Relaxed structures from a DFT study of interstitial H in amorphous InGaZnO4 (cooled at 3 K/ps)

They can include metastable forms and reference structures, such as a clean host or a free molecule. Learned potentials proposed many of the starting structures, and made any amorphous part.

A periodic cell (Ga24HIn24O96Zn24, charge +1), relaxed in HSE06:
169
Lattice="12.9457 0 0 0 12.9457 0 0 0 12.9457" pbc="T T T"
O 10.055 4.492 0.03
Zn 3.464 4.897 0.04
O 5.451 1.172 0.133
O 2.232 6.321 0.08
In 11.15 8.353 0.082
O 8.273 0 0.23
Zn 1.017 2.485 0.238
O 5.161 7.793 0.369
O 12.375 6.598 0.542
Ga 4.58 12.461 0.458
O 9.483 7.42 0.765
In 2.348 10.485 0.813
O 5.127 4.346 0.864
Ga 9.83 0.611 1.017
Ga 11.954 4.803 0.996
Zn 12.374 11.448 1.02
Zn 7.192 1.742 1.282
O 12.252 9.499 1.349
O 7.643 9.971 1.428
In 6.32 5.893 1.506
O 4.421 10.795 1.455
In 4.255 2.425 1.556
Ga 9.38 3.736 1.639
Zn 5.784 9.29 1.603
O 10.893 12.36 1.839
Ga 8.631 8.506 1.937
O 2.389 8.597 1.879
O 3.767 0.438 2.025
In 1.151 6.792 1.951
O 1.165 11.633 2.04
O 0.856 1.939 2.053
O 9.124 1.921 2.232
O 7.908 4.625 2.182
O 0.552 4.827 2.155
O 10.932 4.25 2.442
O 7.092 7.614 2.375
Zn 1.927 0.451 2.542
O 6.041 2.153 2.751
Ga 1.211 3.403 3.073
O 3.096 3.481 3.095
O 2.953 6.306 3.127
Ga 11.865 9.13 3.085
O 9.947 9.011 3.211
O 12.811 7.606 3.436
Ga 3.248 8.099 3.492
O 4.891 8.901 3.499
Zn 4.475 10.927 3.492
O 5.654 5.68 3.608
Zn 11.053 12.103 3.688
Ga 3.943 4.941 3.86
Ga 5.83 0.9 4.032
Zn 1.071 11.27 3.996
O 12.227 10.603 4.103
O 5.923 12.025 4.059
In 7.681 4.749 4.197
Zn 9.251 1.714 4.292
Zn 11.38 4.349 4.318
In 6.466 7.69 4.383
O 1.298 0.244 4.584
O 0.127 3.338 4.591
O 8.406 6.642 4.654
Ga 9.319 9.607 4.846
O 2.913 10.955 4.755
O 9.467 3.588 4.926
O 9.468 11.471 4.93
O 11.024 0.707 5.001
O 7.504 1.063 5.039
O 4.336 1.299 5.051
O 2.339 8.073 5.066
O 7.498 9.45 5.071
Zn 7.431 11.757 5.206
O 11.394 5.974 5.447
In 0.378 7.126 5.37
In 0.097 1.589 5.619
O 3.958 4.456 5.653
O 6.776 4.173 5.877
Ga 9.763 6.769 5.87
In 2.977 12.817 5.904
Ga 3.883 2.701 6.189
O 10.031 8.58 6.179
Ga 10.375 12.412 6.304
Zn 6.894 2.307 6.418
O 5.937 7.45 6.382
In 2.154 9.619 6.412
O 0.266 8.77 6.607
O 2.281 1.91 6.732
Ga 9.438 3.858 6.791
In 5.486 5.452 6.873
O 0.881 5.78 6.872
O 11.454 11.206 7.122
O 7.559 11.274 7.098
O 9.159 5.631 7.229
In 7.077 9.124 7.17
O 11.189 3.579 7.29
O 1.817 11.492 7.261
Zn 11.992 5.35 7.411
O 5.234 2.451 7.467
O 9.816 0.547 7.647
O 12.817 1.075 7.676
O 8.285 2.765 7.705
In 11.502 9.138 7.686
O 4.233 12.671 7.653
Zn 5.944 11.894 7.794
O 3.044 8.528 8.009
In 2.089 6.627 8.225
O 11.424 7.073 8.227
Zn 11.097 1.937 8.319
O 3.862 5.611 8.269
In 12.937 11.942 8.364
O 5.718 9.936 8.605
In 1.637 1.774 8.74
O 7.976 8.119 8.701
O 6.434 5.328 8.831
Zn 3.043 11.754 8.887
Ga 5.046 1.443 9.006
In 8.345 6.081 9.092
Ga 4.358 8.867 9.21
O 0.074 10.063 9.341
In 9.157 12.539 9.31
Ga 7.714 2.913 9.407
O 10.359 9.417 9.461
O 6.132 12.939 9.528
O 1.511 12.692 9.681
O 3.436 1.682 9.772
Ga 4.881 5.689 9.766
O 1.329 3.483 9.87
Ga 11.218 7.087 10.011
O 11.215 12.436 9.968
Ga 8.675 9.091 10.128
O 6.12 2.55 10.228
O 11.305 2.536 10.196
O 8.69 4.26 10.18
O 1.722 7.119 10.167
O 3.769 10.409 10.163
O 8.57 1.369 10.311
O 4.991 7.506 10.347
Zn 6.049 11.019 10.34
O 8.188 11.04 10.284
O 12.136 5.474 10.356
Zn 1.16 8.961 10.483
Ga 12.631 3.709 10.644
O 9.48 7.018 10.674
In 11.54 10.524 10.835
Zn 3.093 3.114 10.97
H 3.254 10.182 10.996
O 4.421 4.648 11.166
O 12.223 8.139 11.225
Zn 11.76 0.819 11.295
In 6.843 0.826 11.535
O 7.362 8.982 11.48
In 9.588 2.927 11.569
Ga 1.44 12.631 11.563
O 0.63 1.293 11.736
In 0.603 6.267 11.703
Ga 6.216 7.626 11.805
Zn 6.182 3.966 12.025
O 2.344 9.334 12.012
O 0.06 11.466 12.113
O 6.06 11.731 12.135
O 6.997 5.989 12.293
O 10.075 10.066 12.258
Zn 8.982 6.069 12.369
O 12.934 4.059 12.473
O 2.935 12.144 12.479
O 7.677 2.805 12.628
In 8.083 10.886 12.596
O 10.697 1.579 12.713
O 2.885 3.023 12.91
Zn 3.295 7.934 12.913

A periodic cell (Ga24HIn24O96Zn24, charge +1), relaxed in r2SCAN:
169
Lattice="12.9457 0 0 0 12.9457 0 0 0 12.9457" pbc="T T T"
Zn 3.443 4.913 0.041
O 2.257 6.361 0.071
In 11.145 8.363 0.13
O 8.337 12.857 0.056
O 5.537 1.21 0.266
Zn 0.996 2.448 0.262
O 5.141 7.913 0.285
O 12.41 6.624 0.535
Ga 4.728 12.492 0.711
O 5.124 4.329 0.821
O 9.492 7.373 0.788
Ga 9.791 0.576 0.94
Ga 12.01 4.82 0.968
In 2.487 10.468 0.978
Zn 12.386 11.416 1.072
Zn 7.161 2.112 1.354
O 12.32 9.489 1.385
O 7.682 9.99 1.421
In 6.348 5.862 1.451
In 4.229 2.458 1.566
Ga 9.46 3.728 1.603
Zn 5.835 9.297 1.602
O 4.481 10.809 1.64
O 10.917 12.386 1.799
In 1.184 6.825 1.946
Ga 8.642 8.508 1.919
O 2.439 8.601 1.985
O 1.195 11.676 2.026
O 3.783 0.462 2.111
O 0.848 1.94 2.093
O 7.89 4.496 2.103
O 0.592 4.852 2.147
O 9.113 1.902 2.182
O 7.076 7.61 2.307
O 10.98 4.262 2.424
Zn 1.933 0.485 2.616
O 6.011 2.273 2.859
Ga 1.209 3.426 3.082
O 3.092 3.453 3.119
O 3.003 6.267 3.098
Ga 11.883 9.131 3.121
O 9.959 9.026 3.203
O 12.82 7.597 3.438
Ga 3.307 8.038 3.55
O 4.942 8.854 3.55
O 5.691 5.621 3.558
Zn 4.584 10.829 3.672
Zn 11.043 12.137 3.652
Ga 3.976 4.908 3.85
Ga 5.839 0.912 4.043
Zn 1.082 11.279 4.01
In 7.657 4.652 4.14
O 12.229 10.648 4.091
O 5.951 12.037 4.176
Zn 9.281 1.688 4.263
Zn 11.373 4.336 4.313
In 6.519 7.622 4.351
O 8.438 6.57 4.534
O 1.334 0.242 4.594
O 0.137 3.375 4.609
Ga 9.299 9.654 4.82
O 2.921 10.924 4.759
O 9.479 3.562 4.878
O 9.464 11.511 4.932
O 11.057 0.722 4.972
O 7.536 1.063 5.044
O 7.482 9.472 5.041
O 4.347 1.318 5.062
O 2.392 7.968 5.115
O 11.39 5.961 5.425
In 0.406 7.053 5.355
Zn 7.436 11.895 5.416
In 0.134 1.611 5.632
O 3.96 4.457 5.649
Ga 9.744 6.748 5.802
O 6.8 4.119 5.867
In 3.04 12.813 5.913
O 9.972 8.568 6.148
Ga 3.879 2.712 6.205
O 5.999 7.349 6.335
Ga 10.419 12.427 6.287
Zn 6.85 2.261 6.43
In 2.153 9.594 6.382
O 0.233 8.782 6.484
O 2.27 1.923 6.729
Ga 9.396 3.836 6.752
In 5.499 5.396 6.877
O 0.863 5.707 6.882
In 7.078 9.098 7.084
O 11.44 11.19 7.142
O 11.164 3.573 7.249
O 9.127 5.622 7.172
O 1.809 11.511 7.207
O 7.672 11.372 7.282
Zn 11.955 5.329 7.389
O 5.216 2.477 7.507
O 9.901 0.576 7.638
In 11.499 9.101 7.608
O 12.824 1.074 7.693
O 8.277 2.711 7.67
O 4.32 12.744 7.697
O 2.934 8.5 8.004
O 5.488 9.892 8.105
In 2.054 6.585 8.238
O 11.439 7.044 8.191
Zn 6.028 11.764 8.214
Zn 11.111 1.973 8.324
O 3.85 5.591 8.262
In 12.941 11.938 8.384
In 1.62 1.796 8.745
O 7.884 8.107 8.684
Zn 3.055 11.716 8.746
O 6.426 5.281 8.839
Ga 4.959 1.382 9.015
In 8.335 6.055 9.063
Ga 4.376 8.879 9.082
In 9.209 12.47 9.237
O 0.161 10.037 9.319
Ga 7.692 2.85 9.373
O 10.359 9.284 9.412
O 1.57 12.675 9.682
O 3.382 1.723 9.824
Ga 4.876 5.727 9.751
O 1.317 3.499 9.905
O 5.75 12.804 9.886
Ga 11.181 7.137 9.979
Ga 8.605 9.142 10.022
O 3.532 10.296 10.014
O 11.306 12.371 9.997
O 8.692 4.202 10.114
O 8.551 1.3 10.241
O 6.104 2.484 10.206
O 11.368 2.56 10.188
O 1.882 7.26 10.169
Zn 1.696 9.223 10.223
O 5.047 7.559 10.27
O 8.291 11.012 10.285
O 12.236 5.588 10.387
O 9.469 6.918 10.634
Ga 12.632 3.82 10.68
In 11.56 10.381 10.769
Zn 3.06 3.194 10.967
Zn 4.703 11.43 11.03
O 4.413 4.683 11.159
O 12.138 8.196 11.223
Zn 11.77 0.837 11.263
In 9.597 2.925 11.52
O 7.537 8.885 11.541
Ga 1.631 12.611 11.542
In 6.877 0.782 11.595
In 0.642 6.595 11.667
Ga 6.236 7.66 11.757
O 0.613 1.08 11.919
Zn 6.162 3.952 11.926
O 0.306 11.234 12.121
O 1.986 9.272 12.241
H 0.824 10.367 12.182
O 6.975 5.987 12.26
Zn 8.977 6.073 12.343
O 10.216 10.153 12.348
O 5.987 11.661 12.388
O 3.173 12.076 12.403
O 12.89 3.95 12.513
In 8.097 10.814 12.501
O 7.664 2.811 12.558
O 10.695 1.586 12.681
O 2.859 3.026 12.911
O 10.061 4.503 12.936
Zn 3.287 7.991 12.859

A periodic cell (Ga24HIn24O96Zn24, charge +1), relaxed in HSE06:
169
Lattice="12.9457 0 0 0 12.9457 0 0 0 12.9457" pbc="T T T"
Zn 3.456 4.917 0.022
O 8.334 12.846 0.046
O 2.251 6.357 0.073
In 11.144 8.37 0.125
O 5.533 1.208 0.249
Zn 1.011 2.451 0.267
O 5.134 7.971 0.256
O 12.42 6.627 0.539
Ga 4.715 12.497 0.698
O 5.13 4.34 0.824
O 9.498 7.389 0.772
Ga 9.783 0.569 0.937
Ga 12.019 4.825 0.977
In 2.487 10.47 0.983
Zn 12.382 11.413 1.087
Zn 7.16 2.075 1.347
O 12.294 9.487 1.387
O 7.68 9.968 1.391
In 6.383 5.831 1.467
In 4.231 2.463 1.557
Ga 9.462 3.72 1.604
Zn 5.826 9.309 1.589
O 4.463 10.822 1.639
O 10.913 12.398 1.808
Ga 8.638 8.501 1.914
In 1.187 6.818 1.958
O 2.438 8.594 1.981
O 1.199 11.664 2.031
O 3.762 0.481 2.07
O 0.86 1.951 2.098
O 7.906 4.49 2.139
O 9.11 1.899 2.176
O 0.588 4.859 2.169
O 7.082 7.592 2.301
O 10.98 4.261 2.417
Zn 1.925 0.482 2.615
O 5.996 2.249 2.838
Ga 1.216 3.428 3.089
O 3.097 3.468 3.107
O 2.998 6.274 3.126
Ga 11.873 9.123 3.119
O 9.95 9.021 3.2
O 12.827 7.602 3.443
O 4.94 8.851 3.54
O 5.698 5.615 3.558
Ga 3.303 8.044 3.551
Zn 4.577 10.829 3.674
Zn 11.027 12.122 3.663
Ga 3.981 4.91 3.853
Ga 5.835 0.912 4.041
Zn 1.082 11.278 4.015
O 12.229 10.639 4.079
O 5.96 12.04 4.127
In 7.675 4.667 4.164
Zn 9.274 1.692 4.266
Zn 11.386 4.337 4.307
In 6.518 7.617 4.334
O 8.441 6.572 4.548
O 1.334 0.237 4.603
O 0.136 3.346 4.609
Ga 9.299 9.639 4.823
O 2.924 10.932 4.781
O 9.482 3.562 4.891
O 9.468 11.493 4.947
O 11.047 0.705 4.994
O 7.525 1.069 5.036
O 7.491 9.431 5.028
O 4.341 1.301 5.06
O 2.37 8.009 5.102
O 11.401 5.965 5.421
In 0.402 7.09 5.364
Zn 7.427 11.882 5.377
In 0.127 1.588 5.625
O 3.974 4.44 5.647
Ga 9.755 6.748 5.803
O 6.796 4.136 5.871
In 3.032 12.811 5.923
O 10.011 8.561 6.128
Ga 3.889 2.697 6.205
O 5.978 7.348 6.305
Ga 10.41 12.413 6.309
Zn 6.868 2.278 6.43
In 2.149 9.6 6.396
O 0.232 8.798 6.505
O 2.279 1.916 6.731
Ga 9.413 3.841 6.762
In 5.491 5.409 6.867
O 0.874 5.751 6.881
In 7.04 9.097 7.065
O 9.144 5.624 7.175
O 11.447 11.19 7.161
O 7.606 11.315 7.215
O 1.8 11.508 7.211
O 11.171 3.584 7.264
Zn 11.971 5.341 7.377
O 5.225 2.447 7.495
In 11.492 9.102 7.615
O 9.905 0.551 7.673
O 12.833 1.07 7.684
O 8.293 2.716 7.673
O 4.31 12.73 7.692
O 2.941 8.497 7.994
O 5.486 9.866 8.137
In 2.066 6.598 8.243
O 11.452 7.051 8.204
Zn 6.021 11.744 8.209
Zn 11.129 1.977 8.324
O 3.851 5.603 8.261
In 0 11.937 8.39
O 7.911 8.117 8.638
In 1.626 1.793 8.734
Zn 3.045 11.716 8.749
O 6.426 5.312 8.817
Ga 4.963 1.368 9.006
In 8.333 6.062 9.047
Ga 4.361 8.871 9.098
O 0.16 10.056 9.344
In 9.275 12.507 9.322
Ga 7.699 2.841 9.373
O 10.357 9.308 9.407
Ga 4.883 5.73 9.744
O 1.562 12.686 9.684
O 3.385 1.724 9.797
O 1.306 3.466 9.913
O 5.747 12.796 9.879
Ga 11.188 7.111 9.986
Ga 8.594 9.173 9.975
O 3.523 10.293 10.016
O 11.331 12.378 10.03
O 8.669 4.203 10.117
O 6.111 2.465 10.188
O 11.36 2.573 10.199
O 1.869 7.271 10.165
Zn 1.692 9.235 10.244
O 8.551 1.31 10.265
O 5.049 7.553 10.271
O 8.299 11.036 10.271
O 12.264 5.588 10.406
O 9.476 6.885 10.61
Ga 12.636 3.817 10.696
In 11.559 10.376 10.771
Zn 3.071 3.179 10.957
Zn 4.699 11.436 11.031
O 4.425 4.677 11.143
O 12.123 8.188 11.226
Zn 11.784 0.868 11.287
In 9.583 2.938 11.527
O 7.537 8.895 11.493
Ga 1.621 12.599 11.542
In 6.867 0.777 11.591
In 0.645 6.618 11.675
Ga 6.238 7.676 11.76
O 0.622 1.067 11.945
Zn 6.166 3.956 11.934
O 0.303 11.232 12.13
H 0.82 10.372 12.198
O 6.97 6.01 12.285
Zn 8.976 6.081 12.334
O 1.978 9.285 12.261
O 10.218 10.155 12.337
O 5.985 11.663 12.388
O 3.167 12.071 12.394
O 12.872 3.934 12.528
In 8.097 10.808 12.487
O 7.658 2.812 12.561
O 10.663 1.588 12.678
O 2.871 3.034 12.904
O 10.042 4.5 12.94
Zn 3.273 7.991 12.883

A periodic cell (Ga24HIn24O96Zn24, charge +1), relaxed in r2SCAN:
169
Lattice="12.9457 0 0 0 12.9457 0 0 0 12.9457" pbc="T T T"
O 10.099 4.48 0.009
Zn 3.469 4.891 0.063
O 2.31 6.357 0.059
In 11.113 8.309 0.082
O 8.358 12.85 0.057
Zn 1.012 2.478 0.239
O 5.152 7.851 0.25
O 5.546 1.204 0.263
O 12.426 6.645 0.557
Ga 4.711 12.484 0.683
O 5.16 4.304 0.817
O 9.49 7.345 0.821
In 2.485 10.415 0.811
Ga 9.811 0.567 0.946
Ga 12.012 4.825 0.973
Zn 12.45 11.606 0.968
Zn 7.171 2.096 1.351
In 6.343 5.86 1.446
O 12.324 9.484 1.446
O 7.648 9.969 1.398
H 0.318 9.207 1.491
In 4.245 2.452 1.575
Ga 9.471 3.721 1.626
Zn 5.784 9.262 1.561
O 4.447 10.782 1.579
O 10.925 12.359 1.809
In 1.246 6.781 1.936
Ga 8.615 8.502 1.913
O 1.235 11.645 1.965
O 3.812 0.452 2.118
O 0.868 1.92 2.058
O 7.909 4.513 2.109
O 0.61 4.83 2.13
O 9.126 1.892 2.185
O 2.094 8.762 2.168
O 7.053 7.611 2.306
O 10.997 4.257 2.438
Zn 1.95 0.453 2.581
O 6.027 2.278 2.858
Ga 1.21 3.397 3.071
O 3.092 3.486 3.104
O 3.039 6.335 3.065
O 9.933 9.051 3.197
Ga 11.825 9.074 3.267
O 12.749 7.526 3.436
O 4.878 8.853 3.501
O 5.688 5.619 3.556
Ga 3.199 8.129 3.554
Zn 4.559 10.842 3.607
Zn 11.056 12.119 3.664
Ga 3.961 4.945 3.851
Zn 1.129 11.226 3.93
Ga 5.828 0.909 4.03
In 7.653 4.668 4.145
O 12.253 10.635 4.087
O 5.935 12.034 4.135
Zn 9.271 1.679 4.269
Zn 11.371 4.322 4.335
In 6.46 7.627 4.339
O 8.415 6.592 4.542
O 1.34 0.213 4.556
O 0.138 3.347 4.596
Ga 9.247 9.657 4.829
O 2.927 10.889 4.751
O 9.469 3.556 4.882
O 9.448 11.507 4.923
O 11.049 0.71 4.971
O 7.522 1.053 5.045
O 4.337 1.318 5.049
O 7.437 9.461 5.031
O 2.357 7.933 5.151
O 11.369 5.946 5.448
In 0.374 7.039 5.377
Zn 7.398 11.881 5.397
In 0.153 1.577 5.618
O 3.948 4.465 5.646
Ga 9.724 6.751 5.813
O 6.792 4.127 5.871
In 3.039 12.792 5.892
O 9.972 8.576 6.13
Ga 3.863 2.712 6.193
O 5.969 7.356 6.332
Ga 10.384 12.432 6.288
Zn 6.84 2.263 6.422
In 2.108 9.584 6.392
O 0.173 8.8 6.451
O 2.263 1.903 6.721
Ga 9.38 3.838 6.755
In 5.496 5.399 6.89
O 0.839 5.725 6.932
In 7.054 9.081 7.096
O 9.099 5.622 7.173
O 11.398 11.199 7.159
O 7.632 11.323 7.241
O 1.789 11.509 7.184
O 11.143 3.586 7.266
Zn 11.934 5.336 7.429
O 5.205 2.482 7.496
O 9.875 0.587 7.639
In 11.475 9.121 7.632
O 12.813 1.078 7.68
O 8.259 2.717 7.673
O 4.319 12.716 7.674
O 2.944 8.478 7.976
O 11.386 7.061 8.189
O 5.542 9.853 8.242
Zn 6.022 11.75 8.207
Zn 11.115 1.976 8.321
O 3.857 5.584 8.28
In 2.059 6.577 8.28
In 12.928 11.943 8.373
O 7.964 8.116 8.67
Zn 3.031 11.725 8.732
In 1.613 1.79 8.756
O 6.437 5.361 8.86
Ga 4.968 1.396 9.007
In 8.379 6.06 9.088
Ga 4.317 8.89 9.117
O 0.16 10.035 9.298
In 9.266 12.488 9.278
Ga 7.718 2.842 9.387
O 10.426 9.294 9.502
O 1.555 12.677 9.657
O 3.391 1.73 9.807
Ga 4.876 5.729 9.771
O 1.343 3.542 9.861
O 5.764 12.822 9.863
Ga 11.209 7.179 9.985
Ga 8.645 9.177 10.008
O 3.488 10.319 10.02
O 11.322 12.392 9.99
O 8.711 4.198 10.13
O 6.119 2.497 10.208
O 11.382 2.572 10.189
O 1.959 7.271 10.223
O 8.57 1.305 10.262
O 12.281 5.608 10.335
Zn 1.608 9.285 10.336
O 8.317 11.031 10.296
O 4.945 7.568 10.387
Ga 12.658 3.829 10.652
O 9.52 6.897 10.675
In 11.67 10.436 10.864
Zn 3.054 3.181 10.97
Zn 4.685 11.471 10.999
O 4.42 4.675 11.169
O 12.204 8.19 11.242
Zn 11.842 0.833 11.273
In 9.63 2.902 11.53
O 7.582 8.881 11.523
Ga 1.559 12.597 11.54
In 6.884 0.771 11.595
In 0.667 6.549 11.68
O 0.716 1.237 11.761
Ga 6.312 7.642 11.768
Zn 6.178 3.929 11.921
O 0.217 11.406 12.131
O 2.084 9.121 12.223
O 7.014 5.96 12.252
Zn 3.441 7.808 12.28
Zn 9 6.024 12.353
O 10.251 10.13 12.407
O 5.991 11.669 12.356
O 3.166 12.1 12.364
O 12.929 4.02 12.488
In 8.105 10.813 12.503
O 7.694 2.8 12.565
O 10.743 1.561 12.691
O 2.887 3.02 12.919

A periodic cell (Ga24HIn24O96Zn24, charge +1), relaxed in HSE06:
169
Lattice="12.9457 0 0 0 12.9457 0 0 0 12.9457" pbc="T T T"
O 10.076 4.478 0.013
Zn 3.48 4.893 0.043
O 2.306 6.354 0.056
In 11.118 8.319 0.079
O 8.348 12.837 0.054
O 5.538 1.2 0.241
Zn 1.025 2.477 0.246
O 5.154 7.904 0.233
O 12.439 6.648 0.556
Ga 4.695 12.488 0.669
O 5.163 4.317 0.821
O 9.501 7.363 0.806
In 2.479 10.42 0.821
Ga 9.8 0.559 0.942
Ga 12.02 4.831 0.98
Zn 12.444 11.597 0.973
Zn 7.169 2.054 1.341
O 12.324 9.469 1.449
O 7.648 9.948 1.37
In 6.38 5.829 1.466
H 0.314 9.195 1.493
In 4.246 2.456 1.565
Ga 9.471 3.715 1.628
Zn 5.778 9.279 1.556
O 4.428 10.794 1.579
O 10.923 12.371 1.812
In 1.25 6.775 1.945
Ga 8.614 8.497 1.91
O 1.231 11.637 1.97
O 3.788 0.469 2.077
O 0.878 1.933 2.067
O 9.123 1.889 2.178
O 7.923 4.507 2.15
O 0.604 4.84 2.152
O 2.1 8.746 2.157
O 7.064 7.591 2.305
O 10.996 4.258 2.431
Zn 1.94 0.452 2.58
O 6.01 2.248 2.833
Ga 1.218 3.403 3.078
O 3.098 3.499 3.092
O 3.032 6.336 3.088
O 9.928 9.048 3.195
Ga 11.817 9.068 3.263
O 12.759 7.536 3.447
O 4.878 8.852 3.493
O 5.695 5.617 3.56
Ga 3.199 8.13 3.552
Zn 4.55 10.844 3.61
Zn 11.04 12.106 3.668
Ga 3.968 4.945 3.853
Zn 1.123 11.231 3.936
Ga 5.823 0.908 4.031
O 12.248 10.626 4.077
O 5.941 12.037 4.097
In 7.671 4.688 4.175
Zn 9.263 1.685 4.272
Zn 11.385 4.326 4.326
In 6.461 7.626 4.326
O 1.339 0.21 4.565
O 0.139 3.323 4.595
O 8.421 6.597 4.563
Ga 9.253 9.642 4.836
O 2.925 10.899 4.767
O 9.471 3.557 4.896
O 9.452 11.492 4.938
O 11.042 0.695 4.987
O 7.511 1.061 5.037
O 4.33 1.303 5.047
O 7.451 9.425 5.027
O 2.34 7.969 5.139
O 11.382 5.948 5.445
In 0.374 7.07 5.385
Zn 7.393 11.87 5.364
In 0.148 1.561 5.611
O 3.958 4.451 5.644
Ga 9.741 6.752 5.818
O 6.782 4.146 5.877
In 3.029 12.792 5.9
O 10.02 8.569 6.111
Ga 3.871 2.698 6.193
O 5.949 7.36 6.305
Ga 10.385 12.42 6.305
Zn 6.858 2.282 6.423
In 2.108 9.591 6.4
O 0.186 8.802 6.488
O 2.269 1.899 6.722
Ga 9.404 3.841 6.766
In 5.485 5.416 6.881
O 0.856 5.761 6.927
In 7.021 9.078 7.084
O 9.121 5.622 7.178
O 11.411 11.196 7.169
O 7.571 11.282 7.188
O 1.777 11.507 7.184
O 11.156 3.592 7.28
Zn 11.956 5.344 7.416
O 5.211 2.449 7.483
In 11.477 9.12 7.646
O 9.882 0.563 7.665
O 12.822 1.075 7.669
O 8.275 2.724 7.675
O 4.305 12.694 7.665
O 2.97 8.48 7.956
O 11.405 7.064 8.203
Zn 6.005 11.731 8.202
Zn 11.132 1.977 8.324
O 3.857 5.597 8.279
In 2.074 6.602 8.269
O 5.563 9.826 8.297
In 12.929 11.943 8.377
O 7.995 8.124 8.624
In 1.617 1.789 8.742
Zn 3.014 11.726 8.733
O 6.433 5.394 8.841
Ga 4.971 1.387 9.002
In 8.373 6.065 9.072
Ga 4.309 8.882 9.135
O 0.155 10.056 9.32
In 9.309 12.517 9.338
Ga 7.724 2.833 9.386
O 10.422 9.317 9.496
O 1.544 12.689 9.658
O 3.391 1.731 9.779
Ga 4.88 5.733 9.766
O 1.327 3.505 9.873
O 5.756 12.816 9.856
Ga 11.215 7.148 9.993
Ga 8.636 9.2 9.965
O 3.478 10.316 10.017
O 11.339 12.401 10.009
O 8.686 4.198 10.132
O 6.125 2.479 10.191
O 11.371 2.588 10.201
O 1.94 7.293 10.201
O 8.564 1.309 10.279
Zn 1.608 9.302 10.348
O 8.329 11.049 10.288
O 12.307 5.61 10.369
O 4.949 7.559 10.387
O 9.523 6.866 10.649
Ga 12.66 3.827 10.676
In 11.661 10.438 10.863
Zn 3.059 3.165 10.961
Zn 4.68 11.474 10.998
O 4.431 4.667 11.153
O 12.183 8.186 11.243
Zn 11.845 0.86 11.287
In 9.613 2.916 11.536
O 7.585 8.886 11.481
Ga 1.543 12.581 11.539
In 6.873 0.764 11.589
In 0.676 6.593 11.681
O 0.715 1.215 11.795
Ga 6.313 7.657 11.77
Zn 6.179 3.929 11.928
O 0.204 11.398 12.133
O 2.073 9.13 12.24
O 7.01 5.983 12.279
Zn 8.999 6.035 12.346
Zn 3.433 7.827 12.327
O 10.257 10.134 12.406
O 5.986 11.668 12.355
O 3.153 12.087 12.357
O 12.903 3.991 12.511
In 8.104 10.806 12.489
O 7.686 2.798 12.566
O 10.705 1.558 12.681
O 2.896 3.027 12.913
